Relaxed structures from a DFT study of CO on Se's site in free-standing monolayer InSe

They can include metastable forms and reference structures, such as a clean host or a free molecule. Learned potentials proposed many of the starting structures, and made any amorphous part.

A slab (CIn72OSe71, charge -2), relaxed in HSE06:
145
Lattice="24.2335 0 0 -12.1167 20.9868 0 0 0 21" pbc="T T F"
Se 20.179 2.292 6.948
Se -1.992 5.863 6.948
Se 8.062 2.336 7.043
Se 12.11 2.334 7.029
Se 16.154 2.33 7.025
Se 6.044 5.829 7.048
Se 10.093 5.829 7.034
Se 14.141 5.827 7.022
Se 18.194 5.819 7.019
Se -4.038 9.33 7.025
Se 0.005 9.331 7.04
Se 4.034 9.319 7.048
Se 8.077 9.326 7.031
Se 12.119 9.326 7.025
Se 16.16 9.324 7.022
Se -6.063 12.83 7.029
Se -2.026 12.837 7.027
Se 2.016 12.828 7.036
Se 6.055 12.827 7.03
Se 10.098 12.827 7.031
Se 14.134 12.83 7.035
Se -8.089 16.335 7.043
Se -4.056 16.336 7.041
Se -0.01 16.329 7.035
Se 4.035 16.324 7.036
Se 8.083 16.332 7.049
Se 12.11 16.336 7.048
Se -2.039 19.829 7.041
Se 2.007 19.821 7.026
Se 6.058 19.815 7.04
Se 0.007 2.328 7.105
Se 3.994 2.349 7.116
Se 2.007 5.793 7.088
Se -6.087 19.837 7.061
Se -10.135 19.852 7.118
Se 10.124 19.851 7.09
In 8.049 0.008 8.304
In 12.107 0.002 8.283
In 16.159 0 8.277
In 20.207 0.029 8.303
In 6.025 3.492 8.317
In 10.084 3.491 8.287
In 14.145 3.491 8.277
In 18.235 3.462 8.258
In -3.978 6.962 8.258
In -0.018 6.971 8.303
In 4.003 6.97 8.312
In 8.06 6.988 8.288
In 12.123 6.989 8.276
In 16.185 6.979 8.267
In -6.048 10.489 8.278
In -2.018 10.491 8.277
In 2.012 10.488 8.295
In 6.051 10.49 8.284
In 10.097 10.494 8.278
In 14.145 10.492 8.276
In -8.079 14.007 8.287
In -4.046 13.999 8.283
In -0.007 13.993 8.284
In 4.036 13.993 8.287
In 8.077 13.999 8.284
In 12.115 14.011 8.288
In -10.109 17.521 8.318
In -6.08 17.51 8.304
In -2.033 17.497 8.289
In 2.015 17.494 8.284
In 6.06 17.498 8.295
In 10.102 17.533 8.312
In 4.005 0.02 8.362
In 22.158 3.531 8.37
In -0.016 0.07 8.512
In 1.952 3.478 8.51
In 8.046 0.01 11.105
In 12.107 0.003 11.081
In 16.153 0.004 11.075
In 20.199 0.021 11.116
In 6.02 3.49 11.11
In 10.095 3.49 11.084
In 14.166 3.489 11.074
In 18.291 3.459 11.062
In -3.947 6.914 11.062
In -0.015 6.98 11.116
In 4.021 6.989 11.109
In 8.068 6.989 11.085
In 12.131 6.987 11.073
In 16.196 6.972 11.064
In -6.036 10.472 11.074
In -2.025 10.494 11.075
In 2.014 10.49 11.094
In 6.056 10.499 11.081
In 10.101 10.491 11.076
In 14.151 10.486 11.073
In -8.072 13.997 11.085
In -4.046 13.998 11.082
In -0.008 13.993 11.083
In 4.034 13.994 11.085
In 8.072 13.991 11.081
In 12.118 14.003 11.086
In -10.11 17.526 11.111
In -6.083 17.511 11.105
In -2.033 17.497 11.087
In 2.013 17.495 11.083
In 6.059 17.496 11.094
In 10.094 17.508 11.11
In 3.971 0.039 11.162
In -1.546 3.224 11.179
In 24.041 0.319 11.384
In 1.648 3.504 11.382
Se 8.092 2.342 12.35
Se 12.132 2.336 12.329
Se 16.188 2.338 12.308
Se 20.279 2.341 12.327
Se -1.984 5.751 12.326
Se 10.108 5.833 12.327
Se 14.156 5.828 12.319
Se 18.21 5.81 12.298
Se -4.028 9.296 12.308
Se 8.084 9.332 12.33
Se 12.126 9.323 12.324
Se 16.167 9.311 12.319
Se -0.014 9.357 12.338
Se 4.052 9.356 12.342
Se -6.055 12.81 12.329
Se -2.029 12.835 12.333
Se 2.013 12.837 12.337
Se 6.054 12.828 12.337
Se 10.097 12.818 12.33
Se 14.139 12.814 12.327
Se -4.047 16.327 12.338
Se -0.009 16.328 12.333
Se 4.025 16.323 12.337
Se 8.059 16.298 12.342
Se -2.027 19.826 12.338
Se 2.006 19.825 12.333
Se 6.025 19.819 12.339
Se 4.037 2.377 12.36
Se 6.068 5.843 12.353
Se 2.026 5.966 12.441
Se -8.079 16.306 12.35
Se 12.11 16.308 12.354
Se 9.981 19.747 12.442
Se -10.137 19.801 12.36
Se -6.069 19.827 12.365
C 0.752 1.898 12.899
O 0.612 1.982 14.052

A slab (CIn72OSe71, charge +2), relaxed in HSE06:
145
Lattice="24.2335 0 0 -12.1167 20.9868 0 0 0 21" pbc="T T F"
Se -0.001 2.333 7.01
Se 4.102 2.312 6.988
Se 20.128 2.311 6.985
Se -2.037 5.909 6.969
Se 2.034 5.909 6.97
Se -0.002 9.365 7.042
Se 8.092 2.336 7.071
Se 12.115 2.336 7.074
Se 16.137 2.336 7.069
Se 6.073 5.844 7.06
Se 10.101 5.837 7.073
Se 14.128 5.837 7.072
Se 18.157 5.844 7.058
Se 8.082 9.339 7.073
Se 12.115 9.335 7.078
Se 16.148 9.339 7.071
Se -4.051 9.354 7.06
Se 4.047 9.354 7.061
Se -6.062 12.838 7.074
Se -2.023 12.845 7.066
Se 2.02 12.845 7.066
Se 6.059 12.838 7.075
Se 10.096 12.83 7.081
Se 14.134 12.83 7.081
Se -8.078 16.325 7.08
Se -4.04 16.33 7.076
Se -0.002 16.333 7.073
Se 4.036 16.33 7.075
Se 8.074 16.324 7.08
Se 12.115 16.317 7.079
Se -10.083 19.806 7.063
Se -6.046 19.816 7.064
Se -2.016 19.825 7.072
Se 2.012 19.825 7.071
Se 6.042 19.816 7.063
Se 10.08 19.805 7.062
In 2.075 3.545 8.059
In 22.156 3.545 8.056
In -0.002 7.036 8.248
In 12.115 20.975 8.202
In 8.093 0.001 8.324
In 12.115 0.006 8.332
In 16.137 0.001 8.323
In 6.092 3.517 8.298
In 10.111 3.512 8.331
In 14.119 3.512 8.33
In 18.138 3.517 8.296
In 4.068 7.031 8.292
In 8.099 7.016 8.327
In 12.115 7.008 8.334
In 16.131 7.016 8.325
In 20.162 7.031 8.29
In -2.028 10.522 8.311
In 2.024 10.522 8.312
In 6.073 10.512 8.328
In 10.101 10.498 8.337
In 14.129 10.499 8.336
In 18.157 10.512 8.326
In -4.042 14 8.332
In -0.002 14.005 8.327
In 4.038 14 8.332
In 8.077 13.986 8.337
In 12.115 13.976 8.34
In 16.153 13.986 8.337
In -6.051 17.483 8.332
In -2.018 17.494 8.332
In 2.014 17.494 8.331
In 6.048 17.483 8.331
In 10.093 17.455 8.329
In 14.137 17.455 8.329
In -8.05 20.983 8.289
In 8.047 20.983 8.287
In 2.469 3.765 10.829
In 21.761 3.765 10.826
In -0.002 7.017 11.046
In 12.115 20.632 10.998
In 4.061 -0.002 11.085
In 12.115 0.004 11.133
In 6.124 3.523 11.112
In 10.113 3.513 11.132
In 14.117 3.513 11.131
In 18.106 3.523 11.11
In 8.1 7.016 11.129
In 12.115 7.007 11.137
In 16.129 7.016 11.127
In 4.085 7.051 11.105
In 20.144 7.052 11.103
In -2.02 10.512 11.11
In 2.016 10.512 11.111
In 6.072 10.509 11.129
In 10.1 10.495 11.139
In 14.13 10.495 11.139
In 18.158 10.508 11.128
In -4.039 13.996 11.133
In -0.002 14.001 11.128
In 4.035 13.996 11.133
In 8.072 13.976 11.139
In 12.115 13.968 11.143
In 16.157 13.976 11.139
In 10.079 17.416 11.135
In 14.15 17.415 11.135
In -6.051 17.486 11.132
In -2.017 17.492 11.133
In 2.014 17.492 11.132
In 6.047 17.486 11.132
In -4.028 20.983 11.123
In 4.025 20.984 11.122
In 8.052 20.985 11.083
Se 20.223 2.351 12.349
Se -2.01 5.813 12.332
Se 2.005 5.813 12.334
Se -0.002 9.3 12.348
Se 8.077 2.334 12.384
Se 12.115 2.335 12.394
Se 16.153 2.334 12.383
Se 4.007 2.351 12.351
Se 6.057 5.839 12.374
Se 10.096 5.836 12.394
Se 14.134 5.836 12.394
Se 18.173 5.839 12.372
Se -4.035 9.336 12.377
Se 4.031 9.336 12.378
Se 8.074 9.333 12.395
Se 12.115 9.331 12.398
Se 16.156 9.333 12.393
Se -6.054 12.827 12.395
Se -2.017 12.823 12.384
Se 2.014 12.823 12.384
Se 6.05 12.827 12.396
Se 10.092 12.825 12.401
Se 14.138 12.825 12.401
Se -8.068 16.318 12.401
Se -4.04 16.33 12.391
Se -0.002 16.327 12.39
Se 4.036 16.33 12.391
Se 8.063 16.319 12.401
Se 12.115 16.316 12.404
Se -10.081 19.814 12.377
Se -6.075 19.839 12.375
Se -2.024 19.827 12.39
Se 2.021 19.827 12.389
Se 6.072 19.839 12.374
Se 10.077 19.815 12.377
C -0.002 1.667 12.977
O 0.001 2.037 14.031

A slab (CIn72OSe71, charge +2), relaxed in HSE06:
145
Lattice="24.2335 0 0 -12.1167 20.9868 0 0 0 21" pbc="T T F"
Se -0.001 2.328 7.008
Se 4.102 2.306 6.987
Se 20.129 2.306 6.983
Se -2.036 5.903 6.969
Se 2.035 5.902 6.971
Se -0.001 9.358 7.04
Se 8.093 2.33 7.067
Se 12.116 2.33 7.069
Se 16.139 2.33 7.066
Se 6.073 5.838 7.056
Se 10.102 5.831 7.069
Se 14.13 5.831 7.068
Se 18.158 5.838 7.056
Se -4.05 9.347 7.058
Se 4.048 9.347 7.058
Se 8.083 9.332 7.068
Se 12.116 9.329 7.073
Se 16.149 9.332 7.068
Se -6.061 12.831 7.07
Se -2.022 12.838 7.062
Se 2.021 12.837 7.062
Se 6.059 12.831 7.07
Se 10.097 12.823 7.076
Se 14.135 12.823 7.076
Se -8.076 16.318 7.074
Se -4.039 16.323 7.071
Se -0.001 16.326 7.067
Se 4.037 16.323 7.07
Se 8.075 16.318 7.074
Se 12.116 16.311 7.072
Se -10.082 19.799 7.061
Se -6.045 19.81 7.059
Se -2.016 19.819 7.067
Se 2.013 19.819 7.066
Se 6.043 19.809 7.058
Se 10.081 19.8 7.06
In 2.074 3.538 8.059
In 22.156 3.538 8.056
In -0.001 7.03 8.248
In 12.116 20.97 8.2
In 12.116 0 8.327
In 6.093 3.511 8.296
In 10.111 3.506 8.326
In 14.12 3.506 8.326
In 18.139 3.511 8.295
In 4.069 7.025 8.29
In 8.099 7.009 8.323
In 12.116 7.002 8.33
In 16.132 7.009 8.322
In 20.163 7.025 8.289
In -2.027 10.515 8.308
In 2.025 10.515 8.308
In 6.074 10.506 8.323
In 10.102 10.492 8.332
In 14.13 10.492 8.332
In 18.158 10.506 8.323
In -4.041 13.994 8.327
In -0.001 13.999 8.322
In 4.039 13.994 8.327
In 8.078 13.979 8.332
In 12.116 13.969 8.334
In 16.154 13.98 8.331
In 10.094 17.447 8.324
In 14.138 17.447 8.324
In -6.05 17.477 8.326
In -2.017 17.487 8.326
In 2.015 17.487 8.326
In 6.048 17.477 8.326
In -8.049 20.976 8.285
In -4.023 20.981 8.319
In 4.021 20.981 8.318
In 8.047 20.976 8.283
In 2.467 3.757 10.83
In 21.763 3.757 10.827
In -0.002 7.011 11.046
In 12.115 20.627 10.995
In 12.116 -0.002 11.128
In 6.125 3.517 11.109
In 10.114 3.506 11.128
In 14.118 3.506 11.127
In 18.107 3.516 11.108
In 4.087 7.045 11.103
In 8.101 7.009 11.125
In 12.116 7 11.132
In 16.13 7.009 11.124
In 20.145 7.045 11.103
In -2.019 10.506 11.107
In 2.017 10.506 11.108
In 6.073 10.502 11.125
In 10.101 10.489 11.134
In 14.131 10.488 11.134
In 18.159 10.502 11.124
In -4.038 13.99 11.128
In -0.001 13.994 11.123
In 4.036 13.99 11.129
In 8.073 13.97 11.134
In 12.116 13.961 11.137
In 16.159 13.97 11.133
In 10.081 17.407 11.129
In 14.152 17.406 11.13
In -6.05 17.479 11.127
In -2.016 17.486 11.127
In 2.015 17.486 11.127
In 6.048 17.479 11.126
In -8.054 20.977 11.081
In -4.028 20.977 11.119
In 4.026 20.977 11.118
In 8.051 20.977 11.079
Se 4.01 2.343 12.348
Se 20.223 2.343 12.347
Se -2.009 5.806 12.332
Se 2.007 5.808 12.332
Se -0.001 9.295 12.346
Se 8.079 2.327 12.38
Se 12.116 2.329 12.39
Se 16.154 2.327 12.379
Se 6.058 5.833 12.371
Se 10.097 5.829 12.39
Se 14.135 5.829 12.39
Se 18.174 5.832 12.37
Se -4.034 9.33 12.374
Se 4.032 9.331 12.375
Se 8.075 9.327 12.39
Se 12.116 9.325 12.393
Se 16.157 9.326 12.39
Se -6.053 12.821 12.391
Se -2.016 12.817 12.38
Se 2.015 12.817 12.38
Se 6.051 12.821 12.391
Se 10.093 12.819 12.395
Se 14.139 12.819 12.395
Se -8.066 16.311 12.397
Se -4.039 16.323 12.386
Se -0.001 16.321 12.385
Se 4.037 16.324 12.386
Se 8.065 16.312 12.396
Se 12.116 16.308 12.399
Se -10.081 19.805 12.371
Se -6.074 19.831 12.372
Se -2.023 19.821 12.385
Se 2.021 19.821 12.385
Se 6.071 19.832 12.371
Se 10.077 19.806 12.371
C 0.014 1.654 12.972
O 0.025 2.008 14.031

A slab (CIn72OSe71, charge +1, net moment 1 μB), relaxed in HSE06:
145
Lattice="24.2335 0 0 -12.1167 20.9868 0 0 0 21" pbc="T T F"
Se 4.073 2.311 7.819
Se 20.152 2.328 7.83
Se 2.021 5.843 7.842
Se -2.038 5.868 7.83
Se -10.062 19.801 7.819
Se -6.035 19.807 7.849
Se 10.086 19.813 7.842
Se 0.001 2.331 7.875
Se 8.089 2.326 7.85
Se 12.114 2.328 7.852
Se 16.14 2.332 7.853
Se 6.055 5.829 7.866
Se 10.089 5.832 7.858
Se 14.121 5.835 7.853
Se 18.155 5.841 7.855
Se -4.047 9.341 7.853
Se 0.002 9.328 7.864
Se 4.04 9.324 7.872
Se 8.073 9.329 7.868
Se 12.106 9.333 7.86
Se 16.144 9.338 7.853
Se -6.057 12.829 7.852
Se -2.013 12.822 7.86
Se 2.026 12.821 7.866
Se 6.061 12.824 7.875
Se 10.093 12.829 7.868
Se 14.13 12.831 7.858
Se -8.067 16.316 7.85
Se -4.025 16.314 7.854
Se 0.011 16.317 7.86
Se 4.046 16.319 7.866
Se 8.081 16.323 7.872
Se 12.115 16.326 7.866
Se -2.005 19.813 7.854
Se 2.026 19.816 7.86
Se 6.058 19.819 7.864
In 2.073 3.505 9.035
In 22.179 3.518 8.985
In 12.138 20.937 9.035
In 12.124 -0.002 9.112
In 16.15 0.001 9.113
In 20.189 -0.002 9.099
In 6.08 3.494 9.1
In 10.102 3.501 9.109
In 14.119 3.506 9.107
In 18.137 3.513 9.1
In -0.001 7.001 9.099
In 4.045 6.999 9.123
In 8.079 7 9.119
In 12.104 7.003 9.113
In 16.127 7.012 9.108
In 20.162 7.021 9.1
In -2.023 10.497 9.113
In 2.024 10.496 9.123
In 6.06 10.494 9.129
In 10.092 10.497 9.122
In 14.123 10.5 9.113
In 18.16 10.504 9.107
In -4.034 13.986 9.112
In 0.007 13.988 9.118
In 4.041 13.99 9.126
In 8.078 13.989 9.129
In 12.114 13.988 9.119
In 16.156 13.985 9.109
In -10.083 17.472 9.1
In -6.043 17.474 9.105
In -2.008 17.482 9.112
In 2.025 17.484 9.118
In 6.058 17.483 9.123
In 10.097 17.481 9.123
In -8.05 20.971 9.086
In -4.018 20.981 9.105
In 2.215 3.496 11.832
In 21.769 3.755 11.757
In -12.017 20.818 11.832
In 16.155 -0.002 11.913
In 20.202 0.012 11.896
In 6.108 3.493 11.904
In 10.105 3.501 11.909
In 14.105 3.509 11.907
In 18.076 3.521 11.907
In -0.007 6.983 11.896
In 4.035 6.982 11.927
In 8.077 7 11.92
In 12.1 7.005 11.914
In 16.115 7.019 11.908
In 20.125 7.07 11.907
In -2.018 10.495 11.913
In 2.021 10.488 11.922
In 6.056 10.489 11.93
In 10.09 10.498 11.923
In 14.12 10.503 11.914
In 18.15 10.515 11.907
In -4.031 13.983 11.912
In 0.008 13.987 11.917
In 4.042 13.989 11.926
In 8.08 13.995 11.93
In 12.112 13.99 11.92
In 16.157 13.982 11.909
In -10.069 17.448 11.903
In -6.035 17.468 11.905
In -2.004 17.48 11.911
In 2.028 17.484 11.917
In 6.063 17.49 11.922
In 10.107 17.499 11.927
In -8.023 20.955 11.887
In -4.009 20.977 11.905
In 0.011 20.984 11.912
C 0.341 2.135 12.596
O -0.556 2.653 13.147
Se 4.094 2.293 13.176
Se 8.097 2.32 13.169
Se 12.111 2.328 13.171
Se 16.118 2.332 13.176
Se 20.125 2.352 13.18
Se 1.989 5.762 13.156
Se 6.054 5.814 13.169
Se 10.09 5.827 13.171
Se 14.118 5.835 13.168
Se 18.142 5.848 13.161
Se -2.072 5.879 13.18
Se -0.004 9.299 13.162
Se 4.03 9.307 13.18
Se 8.074 9.324 13.181
Se 12.109 9.332 13.174
Se 16.142 9.34 13.168
Se -4.058 9.36 13.176
Se -6.058 12.832 13.171
Se -2.012 12.817 13.17
Se 2.022 12.816 13.178
Se 6.06 12.824 13.181
Se 10.098 12.83 13.181
Se 14.135 12.833 13.171
Se -8.058 16.312 13.169
Se -4.023 16.313 13.167
Se 0.011 16.317 13.172
Se 4.048 16.326 13.178
Se 8.091 16.341 13.18
Se 12.128 16.334 13.169
Se -10.036 19.792 13.176
Se -6.028 19.803 13.159
Se -2.003 19.812 13.167
Se 2.03 19.819 13.17
Se 6.081 19.838 13.162
Se 10.141 19.881 13.156

A slab (CIn72OSe71, charge +1, net moment 1 μB), relaxed in HSE06:
145
Lattice="24.2335 0 0 -12.1167 20.9868 0 0 0 21" pbc="T T F"
Se -0.002 2.316 6.777
Se 4.061 2.316 6.892
Se 20.171 2.316 6.901
Se 6.06 5.834 6.936
Se 18.173 5.833 6.943
Se -2.017 5.9 6.866
Se 2.015 5.902 6.861
Se -4.042 9.349 6.938
Se -0.001 9.381 6.91
Se 4.04 9.351 6.934
Se -2.022 12.855 6.942
Se 2.022 12.856 6.942
Se -8.076 16.316 6.949
Se 12.115 16.294 6.937
Se -6.051 19.818 6.929
Se 6.051 19.819 6.936
Se 8.074 2.34 6.962
Se 12.118 2.342 6.978
Se 16.16 2.34 6.968
Se 10.098 5.826 6.97
Se 14.137 5.826 6.973
Se 8.076 9.323 6.957
Se 12.117 9.316 6.967
Se 16.157 9.322 6.96
Se -6.058 12.829 6.952
Se 6.057 12.831 6.951
Se 10.094 12.81 6.959
Se 14.138 12.81 6.958
Se -4.041 16.337 6.954
Se 0.001 16.345 6.953
Se 4.041 16.338 6.956
Se 8.075 16.317 6.953
Se -10.099 19.8 6.96
Se -2.018 19.835 6.956
Se 2.019 19.835 6.959
Se 10.097 19.801 6.964
In -2.008 3.53 7.99
In 2.007 3.53 7.982
In 0 0.05 8.086
In -0.001 7.055 8.148
In 8.078 0.003 8.205
In 12.117 0.007 8.221
In 16.155 0.003 8.211
In 6.053 3.51 8.193
In 10.094 3.5 8.229
In 14.139 3.5 8.233
In 18.18 3.51 8.202
In -4.047 7.018 8.175
In 4.046 7.019 8.168
In 8.077 6.995 8.212
In 12.116 6.989 8.228
In 16.155 6.995 8.217
In -6.062 10.5 8.208
In -2.023 10.525 8.187
In 2.022 10.525 8.185
In 6.061 10.501 8.205
In 10.096 10.479 8.218
In 14.136 10.479 8.219
In -4.043 14.005 8.206
In 0 14.013 8.202
In 4.042 14.005 8.207
In 8.077 13.98 8.209
In 12.116 13.962 8.21
In 16.156 13.98 8.208
In 10.104 17.444 8.199
In 14.129 17.443 8.196
In -6.059 17.493 8.203
In -2.02 17.503 8.21
In 2.02 17.503 8.212
In 6.059 17.494 8.208
In -8.058 20.98 8.172
In 8.058 20.98 8.18
In -1.829 3.585 10.808
In 1.829 3.587 10.8
In -0.001 7.07 10.948
In 12.118 20.773 10.919
In 4.027 0.012 10.962
In 8.062 0.009 11.005
In 12.116 0.009 11.02
In 16.171 0.009 11.011
In 20.207 0.013 10.97
In 5.974 3.507 10.994
In 10.072 3.497 11.031
In 14.16 3.497 11.035
In 18.259 3.507 11.004
In -4.031 7.003 10.976
In 4.031 7.003 10.969
In 8.066 6.985 11.013
In 12.116 6.982 11.029
In 16.167 6.985 11.019
In -6.053 10.489 11.008
In -2.022 10.525 10.986
In 2.021 10.525 10.985
In 6.053 10.489 11.005
In 10.093 10.471 11.018
In 14.14 10.471 11.019
In 12.116 13.948 11.012
In -4.044 14.008 11.006
In 0 14.014 11.002
In 4.043 14.008 11.006
In 8.072 13.968 11.01
In 16.161 13.967 11.008
In 10.097 17.404 10.997
In 14.137 17.402 10.993
In -6.067 17.504 11.004
In -2.023 17.507 11.01
In 2.022 17.507 11.012
In 6.067 17.504 11.009
Se 3.809 2.375 12.135
Se 20.424 2.375 12.144
Se -1.971 5.817 12.191
Se 1.972 5.816 12.186
Se -4.018 9.321 12.245
Se 4.018 9.32 12.241
Se 0 9.359 12.24
Se -10.091 19.777 12.226
Se 10.095 19.78 12.231
Se 8.002 2.343 12.251
Se 12.115 2.34 12.273
Se 16.229 2.343 12.258
Se 6.016 5.826 12.251
Se 10.081 5.827 12.279
Se 14.149 5.828 12.282
Se 18.216 5.827 12.259
Se 8.062 9.315 12.267
Se 12.116 9.316 12.277
Se 16.17 9.316 12.27
Se -6.05 12.82 12.265
Se -2.021 12.845 12.255
Se 2.02 12.844 12.255
Se 6.049 12.819 12.264
Se 10.09 12.807 12.269
Se 14.143 12.808 12.269
Se -8.072 16.309 12.264
Se -4.051 16.344 12.259
Se -0.001 16.343 12.262
Se 4.049 16.343 12.262
Se 8.073 16.309 12.267
Se 12.118 16.286 12.275
Se -6.097 19.849 12.253
Se -2.035 19.84 12.266
Se 2.033 19.84 12.269
Se 6.097 19.849 12.259
C 0.025 1.388 13.193
O 0.047 1.826 14.223

A slab (CIn72OSe71, net moment 2 μB), relaxed in HSE06:
145
Lattice="24.2335 0 0 -12.1167 20.9868 0 0 0 21" pbc="T T F"
Se 0.003 2.333 7.35
Se 4.052 2.326 7.458
Se 8.08 2.334 7.49
Se 12.119 2.335 7.495
Se 16.158 2.335 7.49
Se 20.187 2.326 7.459
Se -2.017 5.843 7.459
Se 2.021 5.843 7.458
Se 6.062 5.832 7.483
Se 10.1 5.831 7.496
Se 14.138 5.831 7.496
Se 18.176 5.832 7.484
Se -4.037 9.328 7.49
Se 0.002 9.336 7.476
Se 4.043 9.328 7.49
Se 8.081 9.329 7.496
Se 12.119 9.329 7.498
Se 16.158 9.329 7.496
Se -6.058 12.826 7.495
Se -2.018 12.828 7.489
Se 2.023 12.828 7.488
Se 6.062 12.826 7.495
Se 10.1 12.826 7.496
Se 14.138 12.826 7.496
Se -8.077 16.324 7.49
Se -4.036 16.323 7.489
Se 0.003 16.324 7.49
Se 4.041 16.323 7.488
Se 8.082 16.324 7.49
Se 12.119 16.322 7.484
Se -10.084 19.816 7.459
Se -6.05 19.818 7.476
Se -2.015 19.822 7.488
Se 2.02 19.822 7.488
Se 6.055 19.819 7.476
Se 10.089 19.817 7.459
In 0.002 0.031 8.656
In 4.046 -0.001 8.724
In 8.079 0 8.738
In 12.119 0.001 8.744
In 16.159 0 8.739
In 20.193 -0.001 8.724
In -1.991 3.484 8.656
In 1.996 3.484 8.655
In 6.054 3.499 8.735
In 10.098 3.498 8.748
In 14.14 3.499 8.748
In 18.184 3.5 8.735
In -4.034 6.992 8.736
In 0.003 7.002 8.724
In 4.038 6.991 8.735
In 8.078 6.996 8.746
In 16.16 6.996 8.746
In -6.055 10.493 8.748
In -2.015 10.495 8.739
In 2.02 10.495 8.739
In 6.06 10.494 8.748
In -8.076 13.994 8.748
In -4.036 13.993 8.745
In 0.003 13.992 8.743
In 4.041 13.993 8.744
In 8.081 13.994 8.748
In 12.119 13.995 8.746
In -10.098 17.495 8.736
In -6.055 17.492 8.739
In -2.017 17.49 8.743
In 2.023 17.491 8.743
In 6.06 17.492 8.739
In 10.104 17.495 8.735
In 12.119 6.996 8.751
In 10.099 10.495 8.751
In 14.139 10.495 8.751
In 4.033 0.006 11.522
In 8.073 0.001 11.538
In 12.119 0.001 11.543
In 16.165 0.002 11.538
In 20.205 0.006 11.523
In 0.002 0.109 11.472
In -1.924 3.445 11.472
In 1.929 3.445 11.471
In 6.027 3.497 11.535
In 10.091 3.497 11.547
In 14.147 3.497 11.548
In 18.211 3.497 11.535
In -4.018 6.97 11.535
In 0.002 6.987 11.522
In 4.023 6.969 11.535
In 8.073 6.993 11.546
In 16.165 6.993 11.546
In -6.05 10.488 11.548
In -2.014 10.488 11.538
In 2.018 10.488 11.538
In 6.055 10.488 11.547
In -8.078 14.001 11.548
In -4.037 13.992 11.544
In 0.002 13.99 11.542
In 4.041 13.992 11.543
In 8.083 14.001 11.548
In 12.119 14.001 11.546
In -10.109 17.52 11.535
In -6.06 17.496 11.538
In -2.019 17.491 11.542
In 2.024 17.491 11.542
In 6.065 17.496 11.538
In 10.115 17.52 11.535
In 12.119 6.995 11.55
In 10.098 10.496 11.55
In 14.14 10.496 11.55
C 0.002 2.333 12.448
Se 3.978 2.34 12.759
Se 8.057 2.335 12.787
Se 12.119 2.334 12.796
Se 16.182 2.335 12.787
Se 20.259 2.34 12.76
Se -1.992 5.773 12.759
Se 1.997 5.773 12.759
Se 6.048 5.824 12.793
Se 10.095 5.83 12.8
Se 14.143 5.83 12.8
Se 18.19 5.824 12.793
Se -4.026 9.308 12.788
Se 0.002 9.313 12.788
Se 4.031 9.307 12.787
Se 8.077 9.325 12.8
Se 12.119 9.329 12.802
Se 16.162 9.325 12.8
Se -6.057 12.826 12.796
Se -2.017 12.821 12.794
Se 2.022 12.821 12.793
Se 6.061 12.826 12.796
Se 10.101 12.831 12.8
Se 14.137 12.831 12.8
Se -8.088 16.344 12.788
Se -4.041 16.327 12.794
Se 0.003 16.324 12.794
Se 4.046 16.327 12.794
Se 8.094 16.344 12.788
Se 12.119 16.338 12.793
Se -6.069 19.83 12.788
Se -2.022 19.825 12.793
Se 2.027 19.825 12.794
Se 6.074 19.83 12.788
Se -10.132 19.873 12.759
Se 10.137 19.873 12.76
O 0.004 2.334 13.65
